Relaxed structures: amorphous Ca0.6Zr0.4O1.4 on GaN

The learned potential PET-MAD made the insulator by melting and quenching. DFT then relaxed each cell, the stacks only partly.

A periodic stack with two interfaces, and hydrogen caps where the channel is cut (Ca27Ga120H18N120O72Zr18), relaxed in r2SCAN:
375
Lattice="9.5674 5.5237 0 -9.5674 5.5237 0 0 0 48.3064" pbc="T T T"
Ga -0.006 0.05 0.014
Ga -4.806 2.79 0.015
Ga 6.348 5.503 0.015
Ga -3.221 5.567 0.024
Ga -1.613 8.294 -0.005
Ga 1.594 8.325 0.002
Ga -1.597 2.772 0.071
N 3.183 1.86 0.602
N -7.982 4.642 0.63
N -4.803 4.625 0.638
N -1.612 4.631 0.615
N 4.748 4.606 0.627
N 7.973 4.628 0.613
N 0.004 7.417 0.645
N 3.179 7.398 0.638
N 6.356 7.374 0.631
N 0.002 1.875 0.665
N 1.606 4.633 0.662
N -3.205 7.388 0.661
Ga 0.005 1.846 2.605
Ga 3.191 1.845 2.568
Ga -7.972 4.607 2.585
Ga -4.787 4.607 2.591
Ga -1.596 4.611 2.582
Ga 1.598 4.607 2.592
Ga 4.774 4.6 2.578
Ga 7.975 4.605 2.581
Ga -3.193 7.371 2.595
Ga 0.001 7.374 2.586
Ga 3.186 7.367 2.589
Ga 6.373 7.365 2.593
N 0 0 3.237
N -4.784 2.762 3.237
N -1.595 2.762 3.237
N 1.595 2.762 3.237
N 4.784 2.762 3.237
N -6.378 5.524 3.237
N -3.189 5.524 3.237
N 0 5.524 3.237
N 3.189 5.524 3.237
N 6.378 5.524 3.237
N -1.595 8.286 3.237
N 1.595 8.286 3.237
Ga 0 0 5.194
Ga -4.784 2.762 5.194
Ga -1.595 2.762 5.194
Ga 1.595 2.762 5.194
Ga 4.784 2.762 5.194
Ga -6.378 5.524 5.194
Ga -3.189 5.524 5.194
Ga 0 5.524 5.194
Ga 3.189 5.524 5.194
Ga 6.378 5.524 5.194
Ga -1.595 8.286 5.194
Ga 1.595 8.286 5.194
N -3.189 1.841 5.835
N 0 1.841 5.835
N 3.189 1.841 5.835
N -7.973 4.603 5.835
N -4.784 4.603 5.835
N -1.595 4.603 5.835
N 1.595 4.603 5.835
N 4.784 4.603 5.835
N 7.973 4.603 5.835
N -3.189 7.365 5.835
N 0 7.365 5.835
N 3.189 7.365 5.835
Ga -3.189 1.841 7.792
Ga 0 1.841 7.792
Ga 3.189 1.841 7.792
Ga -7.973 4.603 7.792
Ga -4.784 4.603 7.792
Ga -1.595 4.603 7.792
Ga 1.595 4.603 7.792
Ga 4.784 4.603 7.792
Ga 7.973 4.603 7.792
Ga -3.189 7.365 7.792
Ga 0 7.365 7.792
Ga 3.189 7.365 7.792
N 0 0 8.432
N -4.784 2.762 8.432
N -1.595 2.762 8.432
N 1.595 2.762 8.432
N 4.784 2.762 8.432
N -6.378 5.524 8.432
N -3.189 5.524 8.432
N 0 5.524 8.432
N 3.189 5.524 8.432
N 6.378 5.524 8.432
N -1.595 8.286 8.432
N 1.595 8.286 8.432
Ga 0 0 10.389
Ga -4.784 2.762 10.389
Ga -1.595 2.762 10.389
Ga 1.595 2.762 10.389
Ga 4.784 2.762 10.389
Ga -6.378 5.524 10.389
Ga -3.189 5.524 10.389
Ga 0 5.524 10.389
Ga 3.189 5.524 10.389
Ga 6.378 5.524 10.389
Ga -1.595 8.286 10.389
Ga 1.595 8.286 10.389
N -3.189 1.841 11.029
N 0 1.841 11.029
N 3.189 1.841 11.029
N -7.973 4.603 11.029
N -4.784 4.603 11.029
N -1.595 4.603 11.029
N 1.595 4.603 11.029
N 4.784 4.603 11.029
N 7.973 4.603 11.029
N -3.189 7.365 11.029
N 0 7.365 11.029
N 3.189 7.365 11.029
H -3.189 1.841 12.049
H 0 1.841 12.049
H 3.189 1.841 12.049
H -7.973 4.603 12.049
H -1.595 4.603 12.049
H 4.784 4.603 12.049
H -3.189 7.365 12.049
H 0 7.365 12.049
H 3.189 7.365 12.049
H -3.189 1.841 16.009
H 0 1.841 16.009
H 3.189 1.841 16.009
H -7.973 4.603 16.009
H -1.595 4.603 16.009
H 4.784 4.603 16.009
H -3.189 7.365 16.009
H 0 7.365 16.009
H 3.189 7.365 16.009
N -3.189 1.841 17.029
N 0 1.841 17.029
N 3.189 1.841 17.029
N -7.973 4.603 17.029
N -4.784 4.603 17.029
N -1.595 4.603 17.029
N 1.595 4.603 17.029
N 4.784 4.603 17.029
N 7.973 4.603 17.029
N -3.189 7.365 17.029
N 0 7.365 17.029
N 3.189 7.365 17.029
Ga 0 0 17.669
Ga -4.784 2.762 17.669
Ga -1.595 2.762 17.669
Ga 1.595 2.762 17.669
Ga 4.784 2.762 17.669
Ga -6.378 5.524 17.669
Ga -3.189 5.524 17.669
Ga 0 5.524 17.669
Ga 3.189 5.524 17.669
Ga 6.378 5.524 17.669
Ga -1.595 8.286 17.669
Ga 1.595 8.286 17.669
N 0 0 19.626
N -4.784 2.762 19.626
N -1.595 2.762 19.626
N 1.595 2.762 19.626
N 4.784 2.762 19.626
N -6.378 5.524 19.626
N -3.189 5.524 19.626
N 0 5.524 19.626
N 3.189 5.524 19.626
N 6.378 5.524 19.626
N -1.595 8.286 19.626
N 1.595 8.286 19.626
Ga -3.189 1.841 20.266
Ga 0 1.841 20.266
Ga 3.189 1.841 20.266
Ga -7.973 4.603 20.266
Ga -4.784 4.603 20.266
Ga -1.595 4.603 20.266
Ga 1.595 4.603 20.266
Ga 4.784 4.603 20.266
Ga 7.973 4.603 20.266
Ga -3.189 7.365 20.266
Ga 0 7.365 20.266
Ga 3.189 7.365 20.266
N -3.189 1.841 22.223
N 0 1.841 22.223
N 3.189 1.841 22.223
N -7.973 4.603 22.223
N -4.784 4.603 22.223
N -1.595 4.603 22.223
N 1.595 4.603 22.223
N 4.784 4.603 22.223
N 7.973 4.603 22.223
N -3.189 7.365 22.223
N 0 7.365 22.223
N 3.189 7.365 22.223
Ga 0 0 22.863
Ga -4.784 2.762 22.863
Ga -1.595 2.762 22.863
Ga 1.595 2.762 22.863
Ga 4.784 2.762 22.863
Ga -6.378 5.524 22.863
Ga -3.189 5.524 22.863
Ga 0 5.524 22.863
Ga 3.189 5.524 22.863
Ga 6.378 5.524 22.863
Ga -1.595 8.286 22.863
Ga 1.595 8.286 22.863
N 0 0 24.82
N -4.784 2.762 24.82
N -1.595 2.762 24.82
N 1.595 2.762 24.82
N 4.784 2.762 24.82
N -6.378 5.524 24.82
N -3.189 5.524 24.82
N 0 5.524 24.82
N 3.189 5.524 24.82
N 6.378 5.524 24.82
N -1.595 8.286 24.82
N 1.595 8.286 24.82
Ga -7.974 4.63 25.438
Ga -0.017 7.347 25.405
Ga -3.197 7.355 25.448
Ga -0.001 1.843 25.492
Ga -4.782 4.597 25.471
Ga -1.591 4.608 25.502
Ga 1.606 4.599 25.496
Ga 4.789 4.607 25.474
Ga 7.969 4.605 25.469
Ga 3.216 7.344 25.457
Ga -6.379 7.362 25.497
Ga 6.381 7.362 25.506
N 0.008 7.335 27.346
N -0.002 1.811 27.449
N -4.79 4.555 27.394
N 1.651 4.574 27.438
N 4.814 4.606 27.402
N -3.194 7.321 27.374
N -1.587 10.088 27.405
N 1.585 10.127 27.426
N -1.562 4.629 27.461
N -6.367 7.32 27.461
N 3.197 7.325 27.466
N 6.377 7.346 27.473
Ga 1.587 8.267 27.682
Ga -1.607 8.224 27.969
Ga -4.746 8.282 28.011
Ga 1.598 2.738 28.104
Ga -1.589 2.776 28.095
Ga -6.354 5.46 28.104
Ga -3.222 5.502 28.071
Ga 0.085 5.528 28.117
Ga 6.407 5.483 28.111
Ga 4.788 8.279 28.142
Ga -0.029 11.017 28.1
Ga 3.243 5.46 28.173
O 4.901 2.904 29.821
O -1.477 8.008 29.77
O 1.581 2.69 29.941
O -1.588 2.861 29.92
O -6.337 5.257 29.932
O -3.434 5.377 29.883
O 0.35 5.685 29.901
O 6.529 5.349 29.957
O 3.477 5.464 30.013
O 4.632 8.287 29.981
O -0.133 10.876 29.954
Ca -6.188 7.28 30.844
Ca -1.518 4.971 30.856
Ca -0.082 1.793 31.039
Zr -1.066 9.384 31.003
Ca 6.352 7.336 31.128
Zr 5.072 4.386 31.19
Zr -4.83 4.577 31.203
Ca 1.742 4.577 31.212
Ca 2.755 7.438 31.209
O 0.553 8.627 31.904
O -2.73 9.305 32.202
O 3.544 3.481 32.308
O -3.067 3.886 32.416
O -5.102 6.105 32.44
O 4.968 6.095 32.378
O -0.095 3.91 32.526
O 3.62 8.936 32.57
O -1.547 1.351 32.853
O 2.141 6.122 33.111
Ca 1.828 9.845 33.574
Zr -1.532 3.149 33.696
Ca 0.247 7.322 33.751
Ca -5.086 7.682 34.04
Ca 7.11 5.079 34.078
Zr 4.008 6.075 34.179
Ca -4.619 4.018 34.362
Ca 1.515 4.115 34.42
O -0.406 9.65 34.384
O 4.981 4.399 34.684
O -6.315 5.369 34.966
O 5.203 7.346 35.116
O -0.245 3.097 35.254
O -2.613 4.036 35.347
O -0.061 5.884 35.472
O 1.516 8.302 35.471
O 2.688 2.523 35.573
O 2.768 5.502 35.878
O 7.637 5.19 36.449
O -4.227 7.312 36.445
Zr -0.218 9.773 36.359
Zr -1.115 4.5 36.626
Zr -6.739 6.328 36.601
Ca 4.198 3.803 36.687
Zr 1.406 6.747 36.725
Ca -2.784 1.709 36.847
O -8.483 5.528 37.328
O -1.005 2.866 37.839
O -5.484 4.943 37.844
O -0.093 8.28 37.771
O 0.539 5.282 38.072
O -2.427 5.358 38.054
O 3.39 2.073 38.246
Zr -4.165 6.531 38.234
O 2.745 7.14 38.27
Ca 1.145 2.921 38.52
O -3.827 2.385 38.827
Zr 3.961 8.639 38.758
Ca -1.096 6.833 39.253
Ca 0.936 9.631 39.468
Ca -2.038 3.427 39.687
Ca 1.87 5.709 39.911
O -3.284 7.26 39.881
O 3.015 9.059 40.387
O 1.168 3.647 40.606
O 0.473 7.101 40.893
O 0.381 10.508 41.342
O -1.497 1.898 41.364
O -2.019 4.743 41.631
Ca 0.802 1.648 41.819
Ca -3.173 6.69 42.169
Ca 1.658 8.706 42.298
Ca 0.093 5.605 42.593
Zr -1.964 3.096 42.803
Ca 8.166 4.867 42.925
O -0.271 3.566 43.793
O 1.724 6.782 43.806
O -3.276 8.998 43.784
O -4.485 6.315 43.992
O -1.648 6.524 44.006
O 0.241 9.355 44.039
O 1.28 0.978 44.056
O -1.722 1.302 44.116
O -6.441 3.798 44.214
O -3.331 3.579 44.277
O 4.756 6.585 44.27
Ca 4.502 4.479 45.126
Zr -8.07 4.799 45.208
Zr -4.842 4.783 45.158
Zr 3.074 7.311 45.153
Zr -3.167 7.598 45.176
Zr 0.157 2.07 45.317
Ca -0.027 7.472 45.29
Zr 6.321 7.185 45.427
Ca -1.542 4.755 45.509
O -4.782 2.833 46.422
O -6.364 5.408 46.418
O 3.17 5.776 46.444
O -4.651 8.271 46.417
O 1.695 8.468 46.428
O 0.169 0.244 46.456
O -1.607 2.65 46.49
O 1.451 2.867 46.475
O 6.201 5.544 46.487
O -3.388 5.608 46.45
O 0.055 5.66 46.525
O -1.747 8.199 46.481
Ga 1.596 2.816 48.299
Ga 4.781 2.769 48.253
Ga -6.389 5.552 48.278
Ga 0.033 5.564 48.3
Ga 3.164 5.557 48.277

A periodic stack with two interfaces, and hydrogen caps where the channel is cut (Ca27Ga120H18N120O72Zr18), relaxed in r2SCAN:
375
Lattice="9.5674 5.5237 0 -9.5674 5.5237 0 0 0 48.2311" pbc="T T T"
Ga 6.42 5.525 -0.002
Ga -1.592 8.277 0.006
Ga -1.557 2.759 0.063
Ga -6.37 5.523 0.348
Ga 0.025 5.538 0.307
N -7.987 4.615 0.611
N -4.757 4.6 0.641
N 1.642 4.614 0.607
N 4.825 4.595 0.639
N -6.331 7.388 0.623
N 3.198 7.365 0.594
N -1.551 10.134 0.616
N 0.025 1.848 0.69
N -3.183 1.856 0.651
N -1.572 4.609 0.676
N -3.177 7.359 0.677
N 0.034 7.384 0.653
Ga 3.188 7.363 2.546
Ga 0.001 1.833 2.597
Ga 3.201 1.866 2.612
Ga -4.763 4.589 2.619
Ga -1.603 4.596 2.632
Ga 1.62 4.6 2.6
Ga 4.793 4.604 2.574
Ga 7.978 4.61 2.561
Ga -3.19 7.369 2.591
Ga 0.004 7.387 2.614
Ga 6.375 7.361 2.587
Ga 1.565 10.118 2.592
N 0 0 3.237
N -4.784 2.762 3.237
N -1.595 2.762 3.237
N 1.595 2.762 3.237
N 4.784 2.762 3.237
N -6.378 5.524 3.237
N -3.189 5.524 3.237
N 0 5.524 3.237
N 3.189 5.524 3.237
N 6.378 5.524 3.237
N -1.595 8.286 3.237
N 1.595 8.286 3.237
Ga 0 0 5.194
Ga -4.784 2.762 5.194
Ga -1.595 2.762 5.194
Ga 1.595 2.762 5.194
Ga 4.784 2.762 5.194
Ga -6.378 5.524 5.194
Ga -3.189 5.524 5.194
Ga 0 5.524 5.194
Ga 3.189 5.524 5.194
Ga 6.378 5.524 5.194
Ga -1.595 8.286 5.194
Ga 1.595 8.286 5.194
N -3.189 1.841 5.834
N 0 1.841 5.834
N 3.189 1.841 5.834
N -7.973 4.603 5.834
N -4.784 4.603 5.834
N -1.595 4.603 5.834
N 1.595 4.603 5.834
N 4.784 4.603 5.834
N 7.973 4.603 5.834
N -3.189 7.365 5.834
N 0 7.365 5.834
N 3.189 7.365 5.834
Ga -3.189 1.841 7.792
Ga 0 1.841 7.792
Ga 3.189 1.841 7.792
Ga -7.973 4.603 7.792
Ga -4.784 4.603 7.792
Ga -1.595 4.603 7.792
Ga 1.595 4.603 7.792
Ga 4.784 4.603 7.792
Ga 7.973 4.603 7.792
Ga -3.189 7.365 7.792
Ga 0 7.365 7.792
Ga 3.189 7.365 7.792
N 0 0 8.432
N -4.784 2.762 8.432
N -1.595 2.762 8.432
N 1.595 2.762 8.432
N 4.784 2.762 8.432
N -6.378 5.524 8.432
N -3.189 5.524 8.432
N 0 5.524 8.432
N 3.189 5.524 8.432
N 6.378 5.524 8.432
N -1.595 8.286 8.432
N 1.595 8.286 8.432
Ga 0 0 10.389
Ga -4.784 2.762 10.389
Ga -1.595 2.762 10.389
Ga 1.595 2.762 10.389
Ga 4.784 2.762 10.389
Ga -6.378 5.524 10.389
Ga -3.189 5.524 10.389
Ga 0 5.524 10.389
Ga 3.189 5.524 10.389
Ga 6.378 5.524 10.389
Ga -1.595 8.286 10.389
Ga 1.595 8.286 10.389
N -3.189 1.841 11.029
N 0 1.841 11.029
N 3.189 1.841 11.029
N -7.973 4.603 11.029
N -4.784 4.603 11.029
N -1.595 4.603 11.029
N 1.595 4.603 11.029
N 4.784 4.603 11.029
N 7.973 4.603 11.029
N -3.189 7.365 11.029
N 0 7.365 11.029
N 3.189 7.365 11.029
H -3.189 1.841 12.049
H 0 1.841 12.049
H 3.189 1.841 12.049
H -7.973 4.603 12.049
H -1.595 4.603 12.049
H 4.784 4.603 12.049
H -3.189 7.365 12.049
H 0 7.365 12.049
H 3.189 7.365 12.049
H -3.189 1.841 16.009
H 0 1.841 16.009
H 3.189 1.841 16.009
H -7.973 4.603 16.009
H -1.595 4.603 16.009
H 4.784 4.603 16.009
H -3.189 7.365 16.009
H 0 7.365 16.009
H 3.189 7.365 16.009
N -3.189 1.841 17.029
N 0 1.841 17.029
N 3.189 1.841 17.029
N -7.973 4.603 17.029
N -4.784 4.603 17.029
N -1.595 4.603 17.029
N 1.595 4.603 17.029
N 4.784 4.603 17.029
N 7.973 4.603 17.029
N -3.189 7.365 17.029
N 0 7.365 17.029
N 3.189 7.365 17.029
Ga 0 0 17.669
Ga -4.784 2.762 17.669
Ga -1.595 2.762 17.669
Ga 1.595 2.762 17.669
Ga 4.784 2.762 17.669
Ga -6.378 5.524 17.669
Ga -3.189 5.524 17.669
Ga 0 5.524 17.669
Ga 3.189 5.524 17.669
Ga 6.378 5.524 17.669
Ga -1.595 8.286 17.669
Ga 1.595 8.286 17.669
N 0 0 19.626
N -4.784 2.762 19.626
N -1.595 2.762 19.626
N 1.595 2.762 19.626
N 4.784 2.762 19.626
N -6.378 5.524 19.626
N -3.189 5.524 19.626
N 0 5.524 19.626
N 3.189 5.524 19.626
N 6.378 5.524 19.626
N -1.595 8.286 19.626
N 1.595 8.286 19.626
Ga -3.189 1.841 20.266
Ga 0 1.841 20.266
Ga 3.189 1.841 20.266
Ga -7.973 4.603 20.266
Ga -4.784 4.603 20.266
Ga -1.595 4.603 20.266
Ga 1.595 4.603 20.266
Ga 4.784 4.603 20.266
Ga 7.973 4.603 20.266
Ga -3.189 7.365 20.266
Ga 0 7.365 20.266
Ga 3.189 7.365 20.266
N -3.189 1.841 22.223
N 0 1.841 22.223
N 3.189 1.841 22.223
N -7.973 4.603 22.223
N -4.784 4.603 22.223
N -1.595 4.603 22.223
N 1.595 4.603 22.223
N 4.784 4.603 22.223
N 7.973 4.603 22.223
N -3.189 7.365 22.223
N 0 7.365 22.223
N 3.189 7.365 22.223
Ga 0 0 22.863
Ga -4.784 2.762 22.863
Ga -1.595 2.762 22.863
Ga 1.595 2.762 22.863
Ga 4.784 2.762 22.863
Ga -6.378 5.524 22.863
Ga -3.189 5.524 22.863
Ga 0 5.524 22.863
Ga 3.189 5.524 22.863
Ga 6.378 5.524 22.863
Ga -1.595 8.286 22.863
Ga 1.595 8.286 22.863
N 0 0 24.82
N -4.784 2.762 24.82
N -1.595 2.762 24.82
N 1.595 2.762 24.82
N 4.784 2.762 24.82
N -6.378 5.524 24.82
N -3.189 5.524 24.82
N 0 5.524 24.82
N 3.189 5.524 24.82
N 6.378 5.524 24.82
N -1.595 8.286 24.82
N 1.595 8.286 24.82
Ga -0.024 1.812 25.435
Ga -1.596 4.615 25.415
Ga 1.592 4.626 25.43
Ga -6.356 7.348 25.437
Ga -7.977 4.608 25.516
Ga -4.784 4.594 25.464
Ga 4.79 4.622 25.5
Ga -3.191 7.375 25.494
Ga -0.018 7.379 25.492
Ga 3.174 7.363 25.46
Ga 6.381 7.356 25.482
Ga -1.589 10.117 25.537
N -1.607 4.66 27.306
N -3.166 1.842 27.433
N -0.031 1.781 27.398
N -4.79 4.549 27.402
N 1.567 4.589 27.404
N -6.398 7.329 27.401
N 3.125 7.334 27.386
N -3.273 7.38 27.435
N -0.067 7.381 27.424
N -7.971 4.614 27.477
N 4.781 4.676 27.453
N -1.579 10.099 27.496
Ga 1.557 2.727 27.68
Ga -1.581 2.845 27.982
Ga -3.197 5.52 27.97
Ga -0.046 5.535 28.021
Ga 4.739 8.201 27.98
Ga 4.716 2.833 28.09
Ga -6.347 5.492 28.118
Ga 3.14 5.524 28.109
Ga 1.541 8.272 28.061
Ga 6.429 5.527 28.166
Ga -1.679 8.249 28.232
Ga 0.004 11.012 28.241
O -1.098 3.252 29.663
O 4.249 3.031 29.819
O -3.134 5.349 29.818
O -0.008 5.675 29.844
O 4.598 7.968 29.831
O -6.037 5.388 29.936
O 2.849 5.566 29.948
O 1.457 8.22 29.881
O 6.593 5.621 30.005
O -2.046 8.16 30.016
O -9.501 5.548 30.104
Zr -4.542 4.123 30.8
Ca -1.523 1.632 31.029
Ca 4.741 6.045 31.024
Ca -3.973 7.27 31.034
Zr -1.437 4.795 31.137
Zr 1.4 6.596 31.098
Ca 2.525 3.294 31.174
Ca -7.677 4.467 31.258
Ca -1.459 9.799 31.278
O -2.917 3.251 31.669
O -0.133 3.422 32.204
O -0.253 6.1 32.311
O -2.868 5.794 32.434
O -5.454 4.201 32.502
O 1.746 8.012 32.498
O 2.399 5.132 32.573
O -5.679 7.748 32.593
O 7.629 5.902 32.958
O -8.216 5.076 33.444
Ca 0.047 1.413 33.703
Ca -3.368 3.992 33.726
Zr 0.6 4.799 33.699
Ca -6.12 5.902 33.872
Ca 3.675 3.572 34.282
Ca -1.772 6.821 34.273
Zr 1.064 8.674 34.27
O -0.894 8.89 34.317
O 1.458 3.134 34.435
O -1.311 4.489 34.719
O 0.698 6.543 34.843
Ca 7.261 4.978 34.991
O -4.507 5.127 35.308
O -3.948 8.734 35.649
O 0.105 1.226 35.883
O -6.296 7.196 35.876
O 1.988 8.892 36.095
Zr 1.474 2.593 36.486
O 2.958 4.474 36.456
O 5.765 5.927 36.478
O -2.361 6.425 36.532
Ca -5.308 3.555 36.731
Zr -4.415 6.69 36.691
Zr -1.647 4.56 36.766
Ca 1.604 6.231 36.864
O 0.306 4.196 37.135
O -2.899 3.08 37.175
Zr 4.761 4.267 37.203
Ca 0.683 10.647 37.27
O -4.985 5.32 38.087
O 1.358 1.706 38.302
O 8.1 5.315 38.336
Zr 6.152 6.809 38.336
O -4.813 8.05 38.303
O 4.479 7.947 38.692
O -1.561 5.014 38.914
O 5.096 5.202 39.008
O 1.323 6.628 39.065
Ca -6.515 6.349 39.415
O 1.154 9.966 39.423
Ca -0.318 2.689 39.554
Ca -3.628 4.138 39.644
O -2.498 2.149 39.933
Ca 2.636 8.376 39.87
Zr -0.285 6.091 39.979
Zr -0.775 10.17 40.024
Ca 5.106 3.405 40.417
O -0.754 7.977 40.627
O -0.285 0.814 41.03
O 0.191 4.559 41.191
O -6.076 4.715 41.216
O 7.079 4.511 41.312
O -6.125 7.497 41.33
O -3.332 7.336 41.473
O -3.305 4.566 41.864
Ca 7.131 6.685 41.965
Ca -8.146 5.373 42.189
Zr -4.669 5.992 42.153
Ca 1.885 3.332 42.513
Zr -1.816 8.405 42.456
Ca -1.371 4.558 43.025
O -0.071 9.349 42.984
O -1.626 6.734 43.745
O 1.438 1.345 43.82
O -1.797 2.156 43.923
O 3.603 3.775 43.891
O -4.624 6.319 44.126
O 5.132 6.46 44.122
O -2.965 9.062 44.146
O 0.406 3.889 44.153
Zr 4.971 4.557 44.976
Zr 0.097 2.221 45.073
Ca -6.331 7.379 45.079
Zr -2.952 7.103 45.215
Ca 3.127 7.301 45.209
Ca -0.203 9.34 45.243
Zr -3.136 1.895 45.429
O -0.007 0.236 46.289
O -4.718 2.788 46.343
O 3.521 5.459 46.336
O -4.58 8.303 46.325
O 1.562 8.34 46.311
O 1.603 2.603 46.442
O -3.067 5.547 46.429
O 6.43 5.65 46.385
O -1.546 2.717 46.481
O -1.61 8.08 46.453
Ga -0.003 0.07 48.086
Ga 3.266 5.515 48.129
Ga 1.613 8.294 48.11
Ga -4.775 2.764 48.187
Ga 1.592 2.751 48.217
Ga -3.153 5.537 48.21
Ga -4.708 8.303 48.178
